Relaxed structures from a DFT study of these cases:
- tricarbonyl(trimethylenemethane)ruthenium adsorbed on a full inhibitor layer of acetylacetone (enol) (bound by Hacac → C5H7O2* + ½ H2; 2.7 per nm²) on bare W(110)
- the reaction [C5H7O2]* + Ru(tmm)(CO)3 → [C5H7O2]Ru(tmm)(CO)2* + CO (Ru(tmm)(CO)3 = tricarbonyl(trimethylenemethane)ruthenium) at a full inhibitor layer of acetylacetone (enol) (bound by Hacac → C5H7O2* + ½ H2; 2.7 per nm²) on bare W(110)
- the reaction Ru(tmm)(CO)3 → C7H5O3Ru* + H* (by C-H scission; Ru(tmm)(CO)3 = tricarbonyl(trimethylenemethane)ruthenium) at a full inhibitor layer of acetylacetone (enol) (bound by Hacac → C5H7O2* + ½ H2; 2.7 per nm²) on bare W(110)
- tricarbonyl(trimethylenemethane)ruthenium adsorbed on a full inhibitor layer of acetylacetone (enol) (bound by Hacac → C5H7O2* + ½ H2; 2.7 per nm²), less one molecule per cell, on bare W(110)
- the reaction Ru(tmm)(CO)3 → C7H5O3Ru* + H* (by C-H scission; Ru(tmm)(CO)3 = tricarbonyl(trimethylenemethane)ruthenium) at a full inhibitor layer of acetylacetone (enol) (bound by Hacac → C5H7O2* + ½ H2; 2.7 per nm²), less one molecule per cell, on bare W(110)

They can include metastable forms and reference structures, such as a clean host or a free molecule. Learned potentials proposed many of the starting structures, and made any amorphous part.

A slab (C27H34O11RuW84), relaxed in r2SCAN+rVV10 with the first 42 atoms held:
157
Lattice="12.9382 0 0 -5.9863 11.47 0 0 0 30" pbc="T T F"
W 3.862 0.273 6
W 11.586 0.819 6
W 6.373 1.365 6
W 1.159 1.912 6
W 8.883 2.458 6
W 3.669 3.004 6
W -1.545 3.55 6
W 6.179 4.096 6
W 0.965 4.643 6
W 8.69 5.189 6
W 3.476 5.735 6
W -1.738 6.281 6
W 5.986 6.827 6
W 0.772 7.374 6
W 8.497 7.92 6
W 3.283 8.466 6
W -1.931 9.012 6
W 5.793 9.558 6
W 0.579 10.104 6
W -4.635 10.651 6
W 3.09 11.197 6
W 0 0 8.235
W 7.724 0.546 8.235
W 2.51 1.092 8.235
W 10.235 1.639 8.235
W 5.021 2.185 8.235
W -0.193 2.731 8.235
W 7.531 3.277 8.235
W 2.317 3.823 8.235
W 10.042 4.37 8.235
W 4.828 4.916 8.235
W -0.386 5.462 8.235
W 7.338 6.008 8.235
W 2.124 6.554 8.235
W -3.09 7.101 8.235
W 4.635 7.647 8.235
W -0.579 8.193 8.235
W 7.145 8.739 8.235
W 1.931 9.285 8.235
W -3.283 9.832 8.235
W 4.441 10.378 8.235
W -0.772 10.924 8.235
W 8.669 5.189 10.446
W 0.753 7.373 10.431
W -1.92 8.997 10.449
W 5.781 9.562 10.439
W 3.84 0.278 10.465
W 11.599 0.827 10.451
W 6.367 1.347 10.516
W 1.152 1.894 10.502
W 8.861 2.456 10.465
W 3.655 3.008 10.47
W -1.541 3.531 10.497
W 6.162 4.063 10.493
W 0.946 4.641 10.465
W 3.476 5.714 10.51
W -1.753 6.257 10.465
W 5.981 6.82 10.468
W 8.516 7.924 10.491
W 3.268 8.442 10.458
W 0.599 10.115 10.482
W -4.638 10.632 10.518
W 3.102 11.187 10.45
W 4.437 10.298 12.532
W 2.52 1.034 12.623
W 7.56 3.255 12.634
W -0.386 5.467 12.626
W 7.357 5.965 12.591
W 2.065 6.567 12.64
W -0.572 8.145 12.561
W -0.811 10.886 12.646
W 7.863 0.51 12.705
W 10.209 1.597 12.655
W -0.133 2.775 12.731
W 2.269 3.785 12.719
W 9.98 4.362 12.678
W 4.915 4.955 12.718
W -3.096 7.092 12.68
W 4.671 7.62 12.678
W 7.051 8.695 12.657
W 1.893 9.277 12.671
W -3.16 9.79 12.727
W 4.978 2.105 12.809
W 6.907 11.387 12.826
O 11.99 1.486 14.143
O 7.503 1.895 14.243
O 4.125 3.731 14.16
O -0.629 4.194 14.286
O -3.536 8.43 14.314
O 1.488 10.641 14.313
O -3.601 11.175 14.274
O 4.533 6.397 14.351
C 2.359 5.317 14.625
C 3.146 6.564 14.623
C 8.019 8.435 14.641
C 5.508 0.563 14.747
C 10.691 1.626 14.731
C 6.151 1.887 14.692
C 10.228 2.998 14.745
C -2.001 4.27 14.69
C 0.106 10.697 14.652
C 2.845 3.936 14.773
C 7.412 9.75 14.786
C -4.944 11.092 14.751
H 9.268 3.073 15.25
H 1.419 5.418 15.165
H 4.589 0.559 15.329
H 7.897 6.378 15.27
H -0.037 8.67 15.348
H 6.5 9.71 15.373
H 3.352 8.503 15.536
H 4.637 11.109 15.509
H -1.803 6.21 15.591
C 7.637 7.38 15.639
H 6.312 3.782 15.674
C -0.292 9.681 15.687
C 10.332 0.652 15.802
H 0.875 1.503 15.783
H 6.562 7.4 15.816
C 2.941 7.516 15.769
H 9.248 0.652 15.925
C 6.08 2.744 15.925
C -2.159 5.21 15.854
H -1.369 9.714 15.858
C 0.859 0.438 15.998
H 2.944 2.207 16.034
H 1.879 7.631 15.986
C 2.675 3.262 16.09
H 9.729 5.286 16.137
H 5.104 2.713 16.396
H 1.632 3.339 16.398
H -0.088 0.198 16.475
H 6.822 2.382 16.649
H 8.165 7.535 16.59
H 0.231 9.869 16.634
H 1.663 0.2 16.705
H -1.591 4.847 16.72
H 3.444 7.142 16.669
H 10.797 0.891 16.766
H 3.289 3.75 16.858
H 5.262 5.705 17.006
H 6.815 5.02 17.702
O 5.116 9.389 17.711
C 5.835 5.443 17.888
C 5.369 8.498 18.386
H 3.309 6.076 18.513
C 5.152 5.083 19.091
C 3.944 5.805 19.346
O 8.85 7.513 19.443
Ru 5.839 7.008 19.488
C 7.718 7.352 19.467
H 6.974 4.458 20.089
C 5.995 4.897 20.231
H 3.446 5.665 20.298
H 5.537 4.737 21.199
C 5.463 7.84 21.171
O 5.21 8.308 22.183

A slab (C27H34O11RuW84), relaxed in r2SCAN+rVV10 with the first 42 atoms held:
157
Lattice="12.9382 0 0 -5.9863 11.47 0 0 0 30" pbc="T T F"
W 3.862 0.273 6
W 11.586 0.819 6
W 6.373 1.365 6
W 1.159 1.912 6
W 8.883 2.458 6
W 3.669 3.004 6
W -1.545 3.55 6
W 6.179 4.096 6
W 0.965 4.643 6
W 8.69 5.189 6
W 3.476 5.735 6
W -1.738 6.281 6
W 5.986 6.827 6
W 0.772 7.374 6
W 8.497 7.92 6
W 3.283 8.466 6
W -1.931 9.012 6
W 5.793 9.558 6
W 0.579 10.104 6
W -4.635 10.651 6
W 3.09 11.197 6
W 0 0 8.235
W 7.724 0.546 8.235
W 2.51 1.092 8.235
W 10.235 1.639 8.235
W 5.021 2.185 8.235
W -0.193 2.731 8.235
W 7.531 3.277 8.235
W 2.317 3.823 8.235
W 10.042 4.37 8.235
W 4.828 4.916 8.235
W -0.386 5.462 8.235
W 7.338 6.008 8.235
W 2.124 6.554 8.235
W -3.09 7.101 8.235
W 4.635 7.647 8.235
W -0.579 8.193 8.235
W 7.145 8.739 8.235
W 1.931 9.285 8.235
W -3.283 9.832 8.235
W 4.441 10.378 8.235
W -0.772 10.924 8.235
W 11.6 0.827 10.448
W 8.668 5.19 10.445
W 0.752 7.372 10.432
W -1.92 8.998 10.449
W 5.78 9.562 10.438
W 3.84 0.28 10.465
W 6.369 1.349 10.515
W 1.153 1.894 10.502
W 8.861 2.458 10.466
W 3.655 3.008 10.472
W -1.541 3.532 10.496
W 6.163 4.065 10.492
W 0.945 4.642 10.466
W 3.475 5.714 10.509
W -1.754 6.259 10.464
W 5.981 6.821 10.466
W 8.516 7.925 10.493
W 3.267 8.442 10.456
W 0.599 10.115 10.482
W -4.637 10.633 10.519
W 3.103 11.188 10.45
W 4.435 10.295 12.53
W 2.522 1.032 12.626
W 7.559 3.255 12.639
W -0.389 5.464 12.632
W 7.356 5.965 12.589
W 2.069 6.568 12.639
W -0.572 8.145 12.561
W -0.808 10.889 12.644
W 7.867 0.509 12.702
W 10.217 1.594 12.652
W -0.135 2.78 12.727
W 2.27 3.782 12.718
W 9.985 4.366 12.671
W 4.916 4.957 12.715
W -3.096 7.094 12.682
W 4.67 7.618 12.679
W 7.049 8.701 12.657
W 1.894 9.276 12.672
W -3.155 9.793 12.725
W 4.985 2.112 12.803
W 6.908 11.389 12.821
O 11.986 1.487 14.137
O 7.53 1.897 14.249
O 4.134 3.732 14.16
O -0.605 4.197 14.301
O -3.54 8.438 14.312
O 1.49 10.644 14.313
O -3.567 11.185 14.284
O 4.543 6.397 14.354
C 2.366 5.319 14.62
C 3.156 6.565 14.621
C 8.014 8.457 14.636
C 0.108 10.707 14.647
C 5.514 0.58 14.731
C 10.689 1.637 14.729
C 6.174 1.898 14.683
C 10.237 3.016 14.741
C -1.977 4.278 14.688
C -4.92 11.12 14.734
C 2.854 3.937 14.771
C 7.413 9.784 14.758
H 9.279 3.099 15.247
H 1.427 5.419 15.162
H 4.597 0.582 15.317
H 7.893 6.418 15.32
H -0.04 8.689 15.368
H 6.506 9.753 15.354
H 3.359 8.503 15.535
H 4.629 11.126 15.521
H -1.78 6.224 15.578
H 6.338 3.792 15.667
C 7.631 7.429 15.662
C -0.295 9.705 15.693
C 10.329 0.673 15.809
H 0.895 1.528 15.771
C -2.148 5.228 15.842
C 2.945 7.517 15.766
H 6.556 7.453 15.835
H 9.246 0.679 15.936
C 6.098 2.755 15.916
H -1.372 9.741 15.86
C 0.873 0.463 15.982
H 2.959 2.217 16.045
H 1.881 7.634 15.975
C 2.69 3.272 16.094
H 9.736 5.315 16.106
H -0.082 0.226 16.446
H 5.118 2.729 16.379
H 1.649 3.351 16.408
H 6.832 2.388 16.644
H 8.155 7.613 16.61
H 0.225 9.905 16.64
H 1.667 0.219 16.698
H -1.598 4.867 16.72
H 3.441 7.143 16.67
H 10.799 0.916 16.769
H 3.308 3.765 16.855
H 5.287 5.726 16.968
H 6.85 5.07 17.667
O 5.062 9.396 17.745
C 5.857 5.462 17.851
C 5.315 8.497 18.408
H 3.307 6.011 18.46
C 5.171 5.056 19.038
C 3.941 5.741 19.295
Ru 5.8 6.991 19.483
C 7.669 7.388 19.497
O 8.797 7.58 19.496
H 6.998 4.461 20.044
C 6.005 4.869 20.184
H 3.436 5.564 20.237
H 5.541 4.676 21.143
C 5.377 7.774 21.18
O 5.1 8.206 22.202

A slab (C20H28O8W84), relaxed in r2SCAN+rVV10 with the first 42 atoms held:
140
Lattice="12.9382 0 0 -5.9863 11.47 0 0 0 25" pbc="T T F"
W 3.862 0.273 6
W 11.586 0.819 6
W 6.373 1.365 6
W 1.159 1.912 6
W 8.883 2.458 6
W 3.669 3.004 6
W -1.545 3.55 6
W 6.179 4.096 6
W 0.965 4.643 6
W 8.69 5.189 6
W 3.476 5.735 6
W -1.738 6.281 6
W 5.986 6.827 6
W 0.772 7.374 6
W 8.497 7.92 6
W 3.283 8.466 6
W -1.931 9.012 6
W 5.793 9.558 6
W 0.579 10.104 6
W -4.635 10.651 6
W 3.09 11.197 6
W 0 0 8.235
W 7.724 0.546 8.235
W 2.51 1.092 8.235
W 10.235 1.639 8.235
W 5.021 2.185 8.235
W -0.193 2.731 8.235
W 7.531 3.277 8.235
W 2.317 3.823 8.235
W 10.042 4.37 8.235
W 4.828 4.916 8.235
W -0.386 5.462 8.235
W 7.338 6.008 8.235
W 2.124 6.554 8.235
W -3.09 7.101 8.235
W 4.635 7.647 8.235
W -0.579 8.193 8.235
W 7.145 8.739 8.235
W 1.931 9.285 8.235
W -3.283 9.832 8.235
W 4.441 10.378 8.235
W -0.772 10.924 8.235
W 8.676 5.201 10.432
W 0.759 7.361 10.435
W 5.772 9.572 10.443
W 3.85 0.252 10.482
W 11.584 0.832 10.465
W 6.363 1.338 10.503
W 1.152 1.873 10.502
W 8.866 2.467 10.45
W 3.665 2.994 10.503
W -1.545 3.527 10.504
W 6.177 4.078 10.471
W 0.949 4.634 10.46
W 3.47 5.712 10.514
W -1.751 6.255 10.462
W 5.978 6.829 10.46
W 8.516 7.931 10.488
W 3.265 8.437 10.461
W -1.922 9 10.456
W 0.597 10.1 10.473
W -4.639 10.633 10.539
W 3.092 11.194 10.457
W 4.418 10.318 12.544
W 7.541 3.329 12.58
W -0.369 5.457 12.625
W 7.357 5.988 12.583
W -0.575 8.11 12.556
W 7.775 0.592 12.685
W 2.563 1.025 12.672
W 10.14 1.617 12.696
W 4.927 2.116 12.699
W -0.132 2.756 12.733
W 2.252 3.749 12.703
W 9.972 4.378 12.682
W 4.953 4.952 12.715
W 2.067 6.522 12.701
W -3.109 7.094 12.677
W 4.666 7.633 12.667
W 7.033 8.693 12.66
W 1.881 9.269 12.657
W -3.15 9.783 12.744
W -0.789 10.854 12.722
W 6.881 11.388 12.836
O 6.792 1.983 14.069
O 1.141 10.651 14.078
O 11.986 1.502 14.169
O 4.461 3.644 14.221
O -0.616 4.197 14.285
O 4.519 6.373 14.308
O -3.539 8.415 14.328
O -3.643 11.157 14.279
C 2.497 5.083 14.645
C 3.128 6.422 14.642
C 10.685 1.65 14.746
C 10.221 3.03 14.717
C 3.123 3.748 14.719
C -1.987 4.301 14.68
C 8.015 8.415 14.651
C 7.396 9.718 14.806
C -4.983 11.07 14.761
C -0.152 10.838 14.852
H -0.291 8.681 15.053
H 9.274 3.126 15.239
H 1.565 5.066 15.208
H 7.921 6.351 15.258
C 6.45 1.754 15.39
H 6.481 9.664 15.388
H -1.751 6.218 15.612
C 7.635 7.342 15.637
H 4.62 11.168 15.604
C 5.974 0.545 15.728
H 3.268 8.299 15.667
C -0.436 9.59 15.653
H 0.838 1.476 15.812
H 3.213 1.913 15.833
H 6.269 3.821 15.849
H 6.557 7.338 15.8
C 10.34 0.727 15.867
C -2.128 5.222 15.859
C 2.898 7.286 15.852
C 0.831 0.409 16.017
H 9.259 0.748 16.023
C 2.974 2.967 15.986
H -1.48 9.599 15.975
H 9.762 5.315 16.143
H 1.831 7.349 16.07
C 6.662 2.907 16.301
H 1.958 3.052 16.368
H 12.828 0.161 16.502
H 7.726 3.068 16.504
H 0.217 9.515 16.534
H 8.151 7.498 16.594
H 1.645 0.171 16.711
H 3.656 3.375 16.742
H -1.567 4.833 16.718
H 3.415 6.875 16.729
H 5.69 0.415 16.768
H 10.833 1.001 16.808
H 6.165 2.727 17.254

A slab (C27H34O11RuW84), relaxed in r2SCAN+rVV10 with the first 42 atoms held:
157
Lattice="12.9382 0 0 -5.9863 11.47 0 0 0 30" pbc="T T F"
W 3.862 0.273 6
W 11.586 0.819 6
W 6.373 1.365 6
W 1.159 1.912 6
W 8.883 2.458 6
W 3.669 3.004 6
W -1.545 3.55 6
W 6.179 4.096 6
W 0.965 4.643 6
W 8.69 5.189 6
W 3.476 5.735 6
W -1.738 6.281 6
W 5.986 6.827 6
W 0.772 7.374 6
W 8.497 7.92 6
W 3.283 8.466 6
W -1.931 9.012 6
W 5.793 9.558 6
W 0.579 10.104 6
W -4.635 10.651 6
W 3.09 11.197 6
W 0 0 8.235
W 7.724 0.546 8.235
W 2.51 1.092 8.235
W 10.235 1.639 8.235
W 5.021 2.185 8.235
W -0.193 2.731 8.235
W 7.531 3.277 8.235
W 2.317 3.823 8.235
W 10.042 4.37 8.235
W 4.828 4.916 8.235
W -0.386 5.462 8.235
W 7.338 6.008 8.235
W 2.124 6.554 8.235
W -3.09 7.101 8.235
W 4.635 7.647 8.235
W -0.579 8.193 8.235
W 7.145 8.739 8.235
W 1.931 9.285 8.235
W -3.283 9.832 8.235
W 4.441 10.378 8.235
W -0.772 10.924 8.235
W 8.658 5.189 10.43
W -1.762 6.272 10.438
W -1.917 9.004 10.447
W 3.847 0.281 10.467
W 11.584 0.82 10.469
W 6.382 1.345 10.487
W 1.149 1.869 10.476
W 8.868 2.462 10.463
W 3.66 3.007 10.458
W -1.546 3.53 10.485
W 6.163 4.074 10.468
W 0.941 4.653 10.453
W 3.479 5.73 10.536
W 5.979 6.814 10.464
W 0.76 7.379 10.455
W 8.508 7.929 10.493
W 3.277 8.448 10.506
W 5.778 9.56 10.462
W 0.598 10.111 10.454
W -4.631 10.632 10.527
W 3.098 11.182 10.478
W 2.523 1.007 12.643
W 7.528 3.26 12.649
W 2.254 3.705 12.613
W 9.997 4.392 12.6
W -0.433 5.43 12.649
W 7.327 5.959 12.587
W -3.114 7.096 12.647
W -0.582 8.093 12.555
W 4.438 10.364 12.62
W -0.784 10.892 12.646
W 7.813 0.575 12.652
W 10.225 1.601 12.734
W 5.019 2.148 12.745
W -0.126 2.754 12.662
W 4.906 4.948 12.731
W 2.056 6.49 12.737
W 7.059 8.673 12.657
W -3.118 9.783 12.719
W 4.658 7.62 12.786
W 1.953 9.247 12.775
W 6.913 11.388 12.831
H 1.027 7.893 13.754
O 1.038 10.728 14.045
O 12.053 1.58 14.139
O 4.245 3.62 14.161
O 7.618 1.895 14.301
O -0.398 4.197 14.325
O -3.447 8.414 14.311
C 3.592 9.284 14.336
O -3.524 11.165 14.282
O 4.438 6.221 14.404
C 10.312 3.245 14.521
C 2.309 4.985 14.503
H 4.164 8.324 14.549
C -1.759 4.443 14.581
C 8.111 8.411 14.632
C 5.405 0.835 14.716
C 6.279 2.013 14.696
C 2.917 3.656 14.661
C 3.039 6.255 14.685
C 7.481 9.713 14.725
C -0.242 10.883 14.689
C -4.885 11.073 14.719
C 10.795 1.864 14.806
H 1.368 4.983 15.038
H 9.395 3.38 15.092
H 4.504 0.992 15.3
H 8.109 6.369 15.285
H 6.569 9.68 15.305
H 6.496 3.966 15.592
H -1.435 6.328 15.577
C 7.766 7.349 15.641
H -0.168 8.972 15.624
C 3.754 9.928 15.629
C -1.919 5.365 15.762
H 6.69 7.276 15.79
C -0.547 9.978 15.831
H 1.853 10.964 15.824
H 0.864 1.403 15.885
C 6.227 2.945 15.88
H -1.63 9.91 15.946
C 0.938 0.33 16.024
C 2.747 3.045 16.014
H 9.966 5.55 15.968
H 3.034 1.997 16.055
C 2.726 6.788 16.054
H 2.886 7.877 16.116
C 10.881 1.596 16.273
H 1.702 3.127 16.309
H 1.68 6.609 16.299
H 5.332 8.595 16.334
C 2.789 10.763 16.305
H 5.255 2.965 16.358
H 11.09 0.56 16.506
H -5.94 11.463 16.542
H 6.962 2.583 16.61
H 8.256 7.554 16.603
C 4.753 9.476 16.597
H 1.799 0.105 16.665
H 11.687 2.213 16.689
H 3.339 3.604 16.749
H -1.465 4.909 16.651
H 9.153 0.149 16.836
H 9.954 1.901 16.757
H 3.357 6.286 16.793
H -0.112 10.336 16.768
H 5.348 10.225 17.108
Ru 2.991 9.157 17.828
C 1.178 8.864 18.433
C 3.755 7.749 18.901
O 0.133 8.666 18.86
C 3.364 10.48 19.067
O 4.286 6.992 19.578
O 3.571 11.309 19.835

A slab (C27H34O11RuW84), relaxed in r2SCAN+rVV10 with the first 42 atoms held:
157
Lattice="12.9382 0 0 -5.9863 11.47 0 0 0 30" pbc="T T F"
W 3.862 0.273 6
W 11.586 0.819 6
W 6.373 1.365 6
W 1.159 1.912 6
W 8.883 2.458 6
W 3.669 3.004 6
W -1.545 3.55 6
W 6.179 4.096 6
W 0.965 4.643 6
W 8.69 5.189 6
W 3.476 5.735 6
W -1.738 6.281 6
W 5.986 6.827 6
W 0.772 7.374 6
W 8.497 7.92 6
W 3.283 8.466 6
W -1.931 9.012 6
W 5.793 9.558 6
W 0.579 10.104 6
W -4.635 10.651 6
W 3.09 11.197 6
W 0 0 8.235
W 7.724 0.546 8.235
W 2.51 1.092 8.235
W 10.235 1.639 8.235
W 5.021 2.185 8.235
W -0.193 2.731 8.235
W 7.531 3.277 8.235
W 2.317 3.823 8.235
W 10.042 4.37 8.235
W 4.828 4.916 8.235
W -0.386 5.462 8.235
W 7.338 6.008 8.235
W 2.124 6.554 8.235
W -3.09 7.101 8.235
W 4.635 7.647 8.235
W -0.579 8.193 8.235
W 7.145 8.739 8.235
W 1.931 9.285 8.235
W -3.283 9.832 8.235
W 4.441 10.378 8.235
W -0.772 10.924 8.235
W 0.94 4.646 10.449
W 8.662 5.189 10.434
W -1.759 6.269 10.441
W -1.915 9.003 10.442
W 3.846 0.287 10.465
W 11.585 0.813 10.469
W 6.382 1.352 10.488
W 1.145 1.874 10.476
W 8.864 2.462 10.462
W 3.659 3.011 10.463
W -1.545 3.53 10.485
W 6.164 4.077 10.468
W 3.485 5.731 10.541
W 5.98 6.809 10.464
W 0.765 7.384 10.454
W 8.51 7.929 10.492
W 3.285 8.447 10.503
W 5.775 9.551 10.465
W 0.594 10.122 10.462
W -4.63 10.635 10.52
W 3.103 11.181 10.48
W 2.523 1.013 12.645
W 2.254 3.699 12.631
W 9.995 4.394 12.615
W -0.412 5.442 12.632
W 7.328 5.967 12.585
W -0.585 8.113 12.553
W 4.438 10.337 12.644
W -0.795 10.911 12.632
W 7.828 0.56 12.676
W 10.217 1.588 12.696
W 5.031 2.15 12.749
W -0.14 2.757 12.672
W 7.536 3.267 12.65
W 4.914 4.954 12.742
W 2.071 6.47 12.703
W -3.098 7.102 12.652
W 7.074 8.684 12.655
W 1.921 9.259 12.731
W -3.11 9.796 12.701
W 4.669 7.637 12.831
W 6.927 11.393 12.809
H 1.008 7.95 13.723
O 12.051 1.568 14.165
O 4.235 3.626 14.163
O 1.239 10.751 14.197
O 7.642 1.918 14.292
O -0.437 4.205 14.307
O -3.415 8.451 14.299
C 3.774 9.086 14.333
O -3.433 11.202 14.303
O 4.465 6.221 14.425
H 2.65 8.77 14.404
C 2.312 5.01 14.498
C 10.301 3.197 14.562
C -1.803 4.407 14.604
C 8.14 8.456 14.613
C 5.46 0.8 14.687
C 6.29 2.018 14.67
C 2.912 3.676 14.68
C 3.063 6.272 14.664
C 7.528 9.787 14.66
C -0.102 10.869 14.666
C -4.804 11.136 14.68
C 10.762 1.808 14.753
H 1.372 5.033 15.041
H 9.373 3.323 15.115
H 6.622 9.787 15.242
H 4.551 0.917 15.269
H 8.359 6.491 15.367
H 6.476 3.951 15.613
H -1.552 6.313 15.583
H -0.227 8.929 15.573
H 6.775 7.149 15.689
C 7.832 7.406 15.653
C 3.962 9.578 15.657
H 0.939 1.491 15.796
C -1.946 5.315 15.796
C -0.524 9.962 15.783
C 6.223 2.92 15.877
H -1.613 9.979 15.851
C 0.95 0.419 15.96
C 2.778 3.094 16.05
H 1.877 7.491 16.023
C 10.593 1.271 16.125
H 3.075 2.048 16.101
H 9.948 5.413 16.087
C 2.733 6.819 16.051
H 1.861 9.883 16.088
H 10.852 0.222 16.167
H 5.788 8.535 16.203
H -0.004 0.144 16.4
H 9.55 1.392 16.416
H 5.251 2.912 16.352
H 1.743 3.176 16.378
H 3.678 7.308 16.365
C 5.085 9.275 16.548
C 2.847 10.019 16.503
H 6.962 2.553 16.6
H -1.392 4.893 16.645
H 1.74 0.165 16.677
H 8.177 7.707 16.651
H 11.217 1.827 16.836
H 3.394 3.668 16.753
H 2.526 6.007 16.751
H -0.108 10.263 16.753
H 2.946 10.994 16.964
H 5.571 10.096 17.068
Ru 3.558 8.548 17.926
C 1.837 8.167 18.739
C 4.652 7.204 18.821
C 3.971 9.881 19.129
O 0.802 8.029 19.206
O 5.359 6.478 19.348
O 4.241 10.719 19.863

A slab (C20H28O8W84), relaxed in r2SCAN+rVV10 with the first 42 atoms held:
140
Lattice="12.9382 0 0 -5.9863 11.47 0 0 0 25" pbc="T T F"
W 3.862 0.273 6
W 11.586 0.819 6
W 6.373 1.365 6
W 1.159 1.912 6
W 8.883 2.458 6
W 3.669 3.004 6
W -1.545 3.55 6
W 6.179 4.096 6
W 0.965 4.643 6
W 8.69 5.189 6
W 3.476 5.735 6
W -1.738 6.281 6
W 5.986 6.827 6
W 0.772 7.374 6
W 8.497 7.92 6
W 3.283 8.466 6
W -1.931 9.012 6
W 5.793 9.558 6
W 0.579 10.104 6
W -4.635 10.651 6
W 3.09 11.197 6
W 0 0 8.235
W 7.724 0.546 8.235
W 2.51 1.092 8.235
W 10.235 1.639 8.235
W 5.021 2.185 8.235
W -0.193 2.731 8.235
W 7.531 3.277 8.235
W 2.317 3.823 8.235
W 10.042 4.37 8.235
W 4.828 4.916 8.235
W -0.386 5.462 8.235
W 7.338 6.008 8.235
W 2.124 6.554 8.235
W -3.09 7.101 8.235
W 4.635 7.647 8.235
W -0.579 8.193 8.235
W 7.145 8.739 8.235
W 1.931 9.285 8.235
W -3.283 9.832 8.235
W 4.441 10.378 8.235
W -0.772 10.924 8.235
W 8.669 5.19 10.445
W 0.753 7.374 10.431
W -1.92 8.997 10.449
W 5.781 9.562 10.439
W 3.841 0.278 10.465
W 11.599 0.827 10.451
W 6.367 1.347 10.516
W 1.152 1.894 10.501
W 8.861 2.457 10.464
W 3.655 3.007 10.469
W -1.541 3.53 10.497
W 6.162 4.063 10.492
W 0.945 4.642 10.465
W 3.475 5.714 10.51
W -1.753 6.258 10.464
W 5.98 6.82 10.466
W 8.516 7.924 10.491
W 3.268 8.443 10.458
W 0.599 10.115 10.483
W -4.638 10.631 10.519
W 3.102 11.187 10.451
W 4.438 10.299 12.531
W 2.521 1.033 12.622
W 7.559 3.256 12.633
W -0.386 5.467 12.625
W 7.356 5.966 12.588
W 2.064 6.569 12.643
W -0.572 8.146 12.562
W -0.81 10.887 12.647
W 7.863 0.513 12.706
W 10.209 1.599 12.655
W -0.135 2.775 12.73
W 2.268 3.784 12.716
W 9.98 4.363 12.676
W 4.915 4.952 12.715
W -3.096 7.092 12.68
W 4.67 7.619 12.677
W 7.05 8.695 12.658
W 1.893 9.278 12.673
W -3.161 9.789 12.727
W 4.979 2.105 12.81
W 6.908 11.385 12.826
O 11.991 1.487 14.145
O 7.501 1.902 14.247
O 4.121 3.726 14.154
O -0.625 4.194 14.285
O 4.539 6.386 14.341
O -3.542 8.428 14.315
O 1.492 10.646 14.317
O -3.598 11.172 14.275
C 2.36 5.315 14.616
C 3.158 6.556 14.628
C 8.013 8.434 14.647
C 5.508 0.566 14.747
C 10.691 1.629 14.73
C 6.149 1.893 14.698
C 10.228 3.002 14.742
C -1.996 4.273 14.688
C 0.109 10.701 14.652
C -4.943 11.094 14.749
C 2.841 3.931 14.768
C 7.411 9.751 14.788
H 9.269 3.079 15.246
H 1.422 5.42 15.159
H 4.588 0.558 15.328
H 7.914 6.38 15.282
H -0.022 8.675 15.353
H 6.498 9.715 15.375
H 4.633 11.117 15.516
H -1.797 6.212 15.588
C 7.636 7.377 15.649
H 3.412 8.46 15.592
H 6.281 3.789 15.709
C -0.287 9.685 15.688
C 10.329 0.662 15.807
H 0.888 1.509 15.772
H 6.558 7.379 15.817
C 2.972 7.481 15.8
H 9.244 0.665 15.927
C 6.072 2.74 15.939
C -2.153 5.212 15.851
H -1.365 9.71 15.853
C 0.862 0.445 15.992
H 2.945 2.212 16.04
H 1.912 7.624 16.01
C 2.674 3.266 16.089
H 9.737 5.287 16.138
H 5.097 2.678 16.412
H 1.631 3.342 16.397
H -0.09 0.219 16.465
H 8.155 7.543 16.602
H 0.23 9.879 16.637
H 1.661 0.205 16.704
H 6.822 2.38 16.654
H -1.582 4.849 16.716
H 3.453 7.061 16.693
H 10.792 0.909 16.77
H 3.286 3.761 16.852
